Relaxed structures from a DFT study of a free-standing (101) film of 4 cation layers cut from anatase (I41/amd) TiO2; 2×1 cell, with 2 NH3 taken up on each face per 39 Å² cell

They can include metastable forms, forms that only their symmetry keeps from distorting, and reference structures, such as a clean host or a free molecule. Many lattices were held, and may come from another functional. Learned potentials proposed many of the starting structures, and made any amorphous part.

A film (12 H, 4 N, 32 O and 16 Ti atoms), relaxed in r2SCAN+rVV10:
64
Lattice="7.5494 0 0 1.8873 5.1251 0 0 0 31.1" pbc="T T F"
H 1.876 0.334 6.997
H 4.848 0.334 7.31
H 6.496 0.269 7.304
N 5.683 0.535 7.847
N 1.882 0.795 7.9
H 1.078 1.421 7.97
H 2.69 1.416 7.96
H 5.723 1.536 8.037
O 3.783 2.997 9.103
O 7.543 2.975 9.123
O 3.779 0.028 9.85
O 7.549 0.019 9.866
Ti 7.548 4.648 9.917
Ti 3.779 4.664 9.895
O 1.893 1.483 10.6
O 5.662 1.475 10.594
Ti 3.782 1.88 10.648
Ti 7.552 1.864 10.662
O 3.783 3.723 11.477
O 7.548 3.712 11.494
O 3.782 1.519 12.616
O 7.548 1.512 12.626
Ti 3.778 3.309 13.413
Ti 7.552 3.306 13.426
O 1.891 3.697 13.517
O 5.665 3.699 13.519
O 1.891 0.057 14.079
O 5.665 0.053 14.088
Ti 3.777 0.438 14.183
Ti 7.552 0.433 14.191
O 7.556 2.248 14.987
O 3.778 2.253 14.979
O 3.776 0.065 16.116
O 7.556 0.06 16.124
Ti 3.78 1.881 16.912
Ti 7.556 1.874 16.921
O 1.893 2.256 17.024
O 5.668 2.259 17.016
O 3.78 3.74 17.588
O 7.555 3.739 17.583
Ti 1.891 4.129 17.691
Ti 5.668 4.131 17.678
O 3.787 0.801 18.476
O 7.554 0.794 18.488
O 1.885 3.715 19.627
O 5.675 3.727 19.61
Ti 3.784 0.451 20.437
Ti 7.554 0.432 20.458
O 1.895 0.83 20.502
O 5.675 0.84 20.508
O 3.787 2.296 21.232
Ti 1.898 2.774 21.208
Ti 5.681 2.79 21.189
O 7.557 2.285 21.258
O 1.901 4.441 21.999
O 5.689 4.466 21.982
H 5.374 0.787 23.054
H 1.115 0.88 23.125
H 2.727 0.917 23.155
N 1.906 1.522 23.203
N 5.605 1.762 23.252
H 6.487 1.791 23.749
H 4.882 2.163 23.838
H 1.879 1.988 24.103

A film (12 H, 4 N, 32 O and 16 Ti atoms), relaxed in r2SCAN+rVV10:
64
Lattice="7.5494 0 0 1.8873 5.1251 0 0 0 30.6" pbc="T T F"
H 3.069 5.055 7.006
H 2.677 0.597 7.228
N 1.751 0.49 7.632
O 5.779 0.344 7.669
H 6.246 1.19 7.669
H 1.3 1.403 7.707
H 4.527 2.69 8.102
H 2.883 2.78 8.21
N 3.75 2.907 8.721
O 7.55 2.896 8.806
Ti 7.551 4.647 9.343
Ti 3.73 4.747 9.744
O 1.885 5.062 9.705
O 5.653 5.079 9.65
O 1.887 1.463 10.325
O 5.658 1.475 10.29
Ti 7.522 1.889 10.425
Ti 3.84 1.726 10.515
O 3.796 3.622 11.21
O 7.532 3.666 11.178
O 3.768 1.456 12.39
O 7.544 1.484 12.354
Ti 7.548 3.329 13.041
Ti 3.763 3.292 13.159
O 1.885 3.688 13.229
O 5.657 3.677 13.266
O 1.881 0.022 13.835
O 5.661 0.035 13.828
Ti 7.543 0.427 13.941
Ti 3.775 0.373 14.021
O 3.765 2.239 14.729
O 7.553 2.248 14.699
O 3.764 0.069 15.897
O 7.55 0.078 15.867
Ti 7.542 1.944 16.574
Ti 3.774 1.89 16.655
O 1.886 2.295 16.761
O 5.655 2.283 16.768
O 7.546 3.764 17.331
O 3.768 3.754 17.365
Ti 1.891 4.15 17.436
Ti 5.655 4.113 17.554
O 3.771 0.833 18.242
O 7.548 0.861 18.205
O 1.859 3.819 19.386
O 5.668 3.775 19.418
Ti 7.474 0.591 20.08
Ti 3.792 0.427 20.172
O 5.656 0.842 20.304
O 1.878 0.854 20.271
O 3.767 2.38 20.894
O 7.548 2.364 20.943
Ti 1.922 2.696 20.852
Ti 5.651 2.794 21.253
O 5.652 4.546 21.79
N 1.899 4.535 21.874
H 2.766 4.662 22.387
H 8.671 4.752 22.491
H 2.46 0.916 22.891
H 5.067 1.127 22.928
O 5.539 1.97 22.926
N 2.007 1.828 22.964
H 1.078 1.718 23.361
H 2.571 2.389 23.594

A film (12 H, 4 N, 32 O and 16 Ti atoms), relaxed in r2SCAN+rVV10:
64
Lattice="7.5494 0 0 1.8873 5.1251 0 0 0 30.6" pbc="T T F"
H 7.413 4.602 7.015
H 3.378 5.01 6.991
H 2.881 0.675 7.415
O 5.506 0.193 7.657
N 1.917 0.489 7.684
H 1.379 1.355 7.716
H 4.535 2.636 8.146
H 2.888 2.809 8.269
N 3.771 2.901 8.763
O 7.699 2.923 8.847
Ti 7.591 4.684 9.426
O 1.917 5.095 9.672
Ti 3.775 4.739 9.791
O 5.673 5.06 9.781
O 5.685 1.494 10.251
O 1.917 1.456 10.382
Ti 7.557 1.909 10.4
Ti 3.849 1.727 10.562
O 7.54 3.672 11.205
O 3.778 3.621 11.253
O 3.825 1.455 12.429
O 7.55 1.477 12.371
Ti 7.562 3.31 13.071
Ti 3.778 3.289 13.206
O 1.897 3.676 13.262
O 5.672 3.672 13.295
O 1.898 0.022 13.856
O 5.677 0.02 13.865
Ti 7.554 0.425 13.951
Ti 3.796 0.363 14.057
O 7.561 2.237 14.723
O 3.775 2.232 14.766
O 3.776 0.058 15.928
O 7.573 0.069 15.893
Ti 7.557 1.927 16.602
Ti 3.786 1.879 16.692
O 1.899 2.283 16.79
O 5.67 2.269 16.797
O 3.783 3.74 17.4
O 7.561 3.755 17.354
Ti 1.903 4.143 17.458
Ti 5.671 4.098 17.584
O 7.56 0.85 18.233
O 3.786 0.82 18.273
O 1.869 3.807 19.413
O 5.689 3.761 19.447
Ti 7.491 0.575 20.11
Ti 3.808 0.413 20.202
O 1.893 0.839 20.298
O 5.672 0.826 20.337
O 3.782 2.366 20.915
Ti 1.936 2.682 20.878
O 7.564 2.349 20.976
Ti 5.665 2.779 21.282
O 5.664 4.531 21.82
N 1.921 4.52 21.903
H 2.791 4.647 22.41
H 8.697 4.738 22.524
H 2.484 0.897 22.912
H 5.083 1.109 22.954
N 2.039 1.813 22.99
O 5.545 1.958 22.955
H 1.116 1.712 23.404
H 2.62 2.371 23.609

A film (12 H, 4 N, 32 O and 16 Ti atoms), relaxed in r2SCAN+rVV10:
64
Lattice="7.5494 0 0 1.8873 5.1251 0 0 0 30.7" pbc="T T F"
H 3.616 4.61 7.039
H 7.129 5.01 7.017
H 6.632 0.676 7.436
O 1.707 0.2 7.68
N 5.669 0.49 7.707
H 5.13 1.357 7.737
H 8.283 2.641 8.169
H 6.636 2.814 8.293
N 7.519 2.905 8.787
O 3.902 2.929 8.869
Ti 3.791 4.691 9.449
O 5.667 5.101 9.695
Ti 7.526 4.743 9.816
O 1.873 5.064 9.806
O 1.885 1.499 10.274
O 5.668 1.461 10.406
Ti 3.758 1.914 10.419
Ti 7.599 1.734 10.586
O 3.74 3.677 11.226
O 7.528 3.625 11.277
O 3.751 1.482 12.391
O 7.576 1.458 12.453
Ti 3.761 3.316 13.091
Ti 7.53 3.289 13.236
O 1.872 3.674 13.32
O 5.647 3.681 13.281
O 1.877 0.025 13.886
O 5.65 0.025 13.88
Ti 3.756 0.427 13.964
Ti 7.546 0.371 14.08
O 3.763 2.24 14.743
O 7.519 2.234 14.791
O 3.776 0.066 15.907
O 7.533 0.06 15.956
Ti 3.75 1.929 16.617
Ti 7.539 1.873 16.734
O 1.869 2.275 16.812
O 5.646 2.274 16.819
O 7.535 3.744 17.417
O 3.761 3.751 17.379
Ti 5.653 4.136 17.462
Ti 1.872 4.109 17.607
O 3.719 0.842 18.244
O 7.544 0.819 18.308
O 5.654 3.8 19.421
O 1.892 3.748 19.472
Ti 3.697 0.567 20.111
Ti 7.538 0.386 20.279
O 5.627 0.838 20.293
O 1.86 0.802 20.424
O 3.759 2.361 20.891
Ti 5.656 2.682 20.882
O 7.515 2.324 21.006
Ti 1.842 2.734 21.249
O 1.733 4.496 21.83
N 5.659 4.52 21.911
H 6.54 4.612 22.408
H 4.893 4.785 22.526
H 6.158 0.944 22.964
N 5.621 1.811 22.991
O 2.044 2.099 23.017
H 4.656 1.627 23.258
H 6.045 2.417 23.683
H 2.016 2.813 23.66
